Relaxed surfaces of SrRuSn2 (Cmcm)

Miller indices refer to the conventional cell with roughly a = 4.4 Å, b = 11.3 Å, c = 7.5 Å. A slab's termination, or an adsorbate's site, needn't be the most stable one. Unless it was free, the lattice is the bulk crystal's, which may come from another functional.

A (010) slab with H added as an adsorbate (1 H, 8 Ru, 16 Sn and 8 Sr atoms), relaxed in RPBE with the first 16 atoms held:
33
Lattice="-8.8343 0 0 -4.4172 -7.8529 0 0 0 25.8445" pbc="T T F"
Sr -8.834 -1.963 6.725
Sr -4.417 -1.963 6.725
Sn -11.043 -7.422 7.61
Sn -6.626 -7.422 7.61
Sn -11.043 -4.358 7.61
Sn -6.626 -4.358 7.61
Ru -8.834 -5.89 8.35
Ru -4.417 -5.89 8.35
Ru -6.626 -1.963 9.195
Ru -2.209 -1.963 9.195
Sn -8.834 -3.555 9.835
Sn -4.417 -3.555 9.835
Sn -8.834 -0.372 9.835
Sn -4.417 -0.372 9.835
Sr -11.043 -5.89 10.981
Sr -6.626 -5.89 10.981
Sr -6.655 -1.962 12.353
Sr -2.179 -1.962 12.353
Sn -8.834 -7.511 13.529
Sn -4.417 -7.459 13.496
Sn -8.834 -4.318 13.492
Sn -4.417 -4.272 13.526
Ru -11.041 -5.889 14.131
Ru -6.627 -5.889 14.131
Ru -8.834 -1.958 15.002
Ru -4.417 -1.969 15.163
Sn -6.672 -3.514 15.707
Sn -2.162 -3.514 15.707
Sn -6.667 -0.411 15.712
Sn -2.167 -0.411 15.712
Sr -8.834 -5.935 16.626
Sr -4.417 -5.839 16.623
H -4.417 -2.005 16.789

A (010) slab with H added as an adsorbate (1 H, 8 Ru, 16 Sn and 8 Sr atoms), relaxed in RPBE with the first 16 atoms held:
33
Lattice="-8.8343 0 0 -4.4172 -7.8529 0 0 0 25.8445" pbc="T T F"
Sr -8.834 -1.963 6.725
Sr -4.417 -1.963 6.725
Sn -11.043 -7.422 7.61
Sn -6.626 -7.422 7.61
Sn -11.043 -4.358 7.61
Sn -6.626 -4.358 7.61
Ru -8.834 -5.89 8.35
Ru -4.417 -5.89 8.35
Ru -6.626 -1.963 9.195
Ru -2.209 -1.963 9.195
Sn -8.834 -3.555 9.835
Sn -4.417 -3.555 9.835
Sn -8.834 -0.372 9.835
Sn -4.417 -0.372 9.835
Sr -11.043 -5.89 10.981
Sr -6.626 -5.89 10.981
Sr -6.626 -1.965 12.354
Sr -2.209 -1.962 12.354
Sn -8.823 -7.468 13.546
Sn -4.428 -7.468 13.546
Sn -8.823 -4.311 13.546
Sn -4.428 -4.311 13.546
Ru -11.043 -5.89 14.109
Ru -6.626 -5.89 14.192
Ru -8.834 -1.963 15.013
Ru -4.417 -1.963 15.013
Sn -2.209 -3.464 15.663
Sn -6.626 -0.462 15.663
Sn -6.626 -3.545 15.768
Sn -2.209 -0.381 15.768
Sr -9.045 -5.89 16.895
Sr -4.206 -5.89 16.895
H -11.043 -5.89 18.187

A (010) slab with CH3 added as an adsorbate (1 C, 3 H, 8 Ru, 16 Sn and 8 Sr atoms), relaxed in RPBE with the first 16 atoms held:
36
Lattice="-8.8343 0 0 -4.4172 -7.8529 0 0 0 25.8445" pbc="T T F"
Sr -8.834 -1.963 6.725
Sr -4.417 -1.963 6.725
Sn -11.043 -7.422 7.61
Sn -6.626 -7.422 7.61
Sn -11.043 -4.358 7.61
Sn -6.626 -4.358 7.61
Ru -8.834 -5.89 8.35
Ru -4.417 -5.89 8.35
Ru -6.626 -1.963 9.195
Ru -2.209 -1.963 9.195
Sn -8.834 -3.555 9.835
Sn -4.417 -3.555 9.835
Sn -8.834 -0.372 9.835
Sn -4.417 -0.372 9.835
Sr -11.043 -5.89 10.981
Sr -6.626 -5.89 10.981
Sr -6.626 -1.962 12.351
Sr -2.209 -1.965 12.351
Sn -8.847 -7.466 13.543
Sn -4.406 -7.467 13.543
Sn -8.847 -4.313 13.543
Sn -4.406 -4.312 13.543
Ru -6.626 -5.89 14.123
Ru -11.044 -5.89 14.191
Ru -8.835 -1.964 15.006
Ru -4.418 -1.963 15.006
Sn -6.627 -3.448 15.648
Sn -2.21 -0.478 15.648
Sn -2.21 -3.559 15.773
Sn -6.627 -0.368 15.773
Sr -8.581 -5.89 16.914
Sr -4.667 -5.89 16.908
C -6.564 -5.89 18.859
H -6.014 -6.779 19.238
H -6.014 -5.001 19.238
H -7.478 -5.89 19.495

A (010) slab with CH3 added as an adsorbate (1 C, 3 H, 8 Ru, 16 Sn and 8 Sr atoms), relaxed in RPBE with the first 16 atoms held:
36
Lattice="-8.8343 0 0 -4.4172 -7.8529 0 0 0 25.8445" pbc="T T F"
Sr -8.834 -1.963 6.725
Sr -4.417 -1.963 6.725
Sn -11.043 -7.422 7.61
Sn -6.626 -7.422 7.61
Sn -11.043 -4.358 7.61
Sn -6.626 -4.358 7.61
Ru -8.834 -5.89 8.35
Ru -4.417 -5.89 8.35
Ru -6.626 -1.963 9.195
Ru -2.209 -1.963 9.195
Sn -8.834 -3.555 9.835
Sn -4.417 -3.555 9.835
Sn -8.834 -0.372 9.835
Sn -4.417 -0.372 9.835
Sr -11.043 -5.89 10.981
Sr -6.626 -5.89 10.981
Sr -6.626 -1.964 12.365
Sr -2.21 -1.963 12.354
Sn -8.855 -7.464 13.52
Sn -4.398 -7.465 13.522
Sn -8.835 -4.303 13.524
Sn -4.418 -4.302 13.528
Ru -11.044 -5.882 14.181
Ru -6.626 -5.906 14.166
Ru -8.843 -1.948 15.015
Ru -4.41 -1.943 15.019
Sn -6.626 -3.472 15.735
Sn -2.21 -3.478 15.742
Sn -2.208 -0.405 15.683
Sn -6.628 -0.42 15.793
Sr -8.801 -5.899 16.652
Sr -4.457 -5.902 16.659
C -6.594 -7.615 18.056
H -6.636 -6.563 18.415
H -3.029 -0.3 18.497
H -1.268 -0.224 18.474

A (010) slab with CH3 added as an adsorbate (1 C, 3 H, 8 Ru, 16 Sn and 8 Sr atoms), relaxed in RPBE with the first 16 atoms held:
36
Lattice="-8.8343 0 0 -4.4172 -7.8529 0 0 0 25.8445" pbc="T T F"
Sr -8.834 -1.963 6.725
Sr -4.417 -1.963 6.725
Sn -11.043 -7.422 7.61
Sn -6.626 -7.422 7.61
Sn -11.043 -4.358 7.61
Sn -6.626 -4.358 7.61
Ru -8.834 -5.89 8.35
Ru -4.417 -5.89 8.35
Ru -6.626 -1.963 9.195
Ru -2.209 -1.963 9.195
Sn -8.834 -3.555 9.835
Sn -4.417 -3.555 9.835
Sn -8.834 -0.372 9.835
Sn -4.417 -0.372 9.835
Sr -11.043 -5.89 10.981
Sr -6.626 -5.89 10.981
Sr -6.626 -1.954 12.362
Sr -2.209 -1.961 12.359
Sn -8.853 -7.458 13.524
Sn -4.399 -7.458 13.524
Sn -8.827 -4.297 13.52
Sn -4.424 -4.297 13.52
Ru -11.043 -5.864 14.174
Ru -6.626 -5.91 14.189
Ru -8.837 -1.94 15.01
Ru -4.415 -1.94 15.01
Sn -6.626 -3.458 15.728
Sn -2.209 -3.468 15.735
Sn -2.209 -0.41 15.72
Sn -6.626 -0.406 15.794
Sr -8.807 -5.865 16.644
Sr -4.444 -5.865 16.644
C -2.209 -0.007 18.087
H -2.209 -1.048 18.437
H -7.513 -7.384 18.546
H -5.739 -7.384 18.546

A (010) slab (8 Ru, 16 Sn and 8 Sr atoms), relaxed in RPBE with the first 16 atoms held:
32
Lattice="-8.8343 0 0 -4.4172 -7.8529 0 0 0 25.8445" pbc="T T F"
Sr -8.834 -1.963 6.725
Sr -4.417 -1.963 6.725
Sn -11.043 -7.422 7.61
Sn -6.626 -7.422 7.61
Sn -11.043 -4.358 7.61
Sn -6.626 -4.358 7.61
Ru -8.834 -5.89 8.35
Ru -4.417 -5.89 8.35
Ru -6.626 -1.963 9.195
Ru -2.209 -1.963 9.195
Sn -8.834 -3.555 9.835
Sn -4.417 -3.555 9.835
Sn -8.834 -0.372 9.835
Sn -4.417 -0.372 9.835
Sr -11.043 -5.89 10.981
Sr -6.626 -5.89 10.981
Sr -6.627 -1.964 12.361
Sr -2.209 -1.963 12.361
Sn -8.835 -7.478 13.516
Sn -4.418 -7.478 13.516
Sn -8.835 -4.301 13.516
Sn -4.418 -4.302 13.516
Ru -11.044 -5.89 14.141
Ru -6.627 -5.89 14.134
Ru -8.835 -1.963 14.996
Ru -4.418 -1.963 14.996
Sn -6.627 -3.496 15.748
Sn -2.209 -3.494 15.741
Sn -6.626 -0.432 15.741
Sn -2.209 -0.43 15.748
Sr -8.834 -5.89 16.626
Sr -4.419 -5.89 16.626
